Relaxed point defects in CdP2H (C2/c)

Each is one defect in a periodic cell, named by the atoms that it adds and removes. Nearby atoms may have rearranged, and its site needn't be the most stable one. Unless it was free, the lattice is the bulk crystal's, which may come from another functional.

One Cd vacancy (Cd15H16P32, net moment 1.1 μB), relaxed in r2SCAN:
63
Lattice="7.2232 0 7.5188 1.2314 9.0416 -7.4624 0 18.0831 0" pbc="T T T"
H 1.209 22.186 -6.613
H 1.914 12.375 -6.486
P 0.948 7.177 -5.651
P 0.94 16.288 -5.615
P 0.976 21.27 -5.567
P 1.12 12.099 -5.35
Cd 2.917 19.572 -5.376
H 0.825 22.216 -4.533
P 1.588 17.676 -4.022
P 1.459 8.444 -3.938
P 3.959 14.082 -3.484
P 3.886 23.018 -3.42
Cd 2.559 11.734 -3.235
H 0.622 14.021 -2.993
H 4.678 18.464 -2.911
H 0.471 4.921 -2.798
H 4.746 9.278 -2.653
P 4.414 10.495 -2.017
Cd 2.583 21.119 -2.025
P 0.337 10.82 -1.937
P 0.343 14.877 -1.909
P 4.529 19.416 -1.882
P 4.498 15.396 -1.805
P 4.553 24.413 -1.837
Cd 6.444 12.099 -1.65
Cd 2.205 16.655 -1.6
Cd 6.502 21.085 -1.649
Cd 2.238 7.466 -1.504
H 0.163 13.887 -0.923
H 3.86 9.929 -0.848
H 4.321 18.51 -0.824
P 1.009 9.485 -0.311
P 5.167 13.963 -0.253
P 5.209 22.976 -0.287
P 1.009 18.589 -0.24
P 3.27 4.079 0.35
P 7.539 8.642 0.328
P 3.257 13.03 0.262
P 7.508 17.736 0.36
H 4.253 8.701 0.746
H 4.054 17.678 0.792
Cd 2.035 6.07 1.614
Cd 2.04 14.981 1.614
Cd 6.313 10.538 1.685
Cd 6.175 19.648 1.71
P 3.989 7.76 1.765
P 3.997 11.755 1.902
P 3.874 16.782 1.862
P 3.878 2.715 1.986
Cd 5.891 6.011 2.018
Cd 5.826 15.115 2.106
H 7.874 13.424 2.352
H 3.814 8.672 2.825
H 3.525 17.727 2.846
P 4.665 4.19 3.431
P 4.628 13.172 3.479
P 6.849 18.501 4.047
P 6.801 9.359 4.097
Cd 5.626 16.585 5.422
Cd 5.548 7.521 5.563
P 7.501 19.883 5.647
P 7.487 5.805 5.799
H 7.29 4.835 6.807
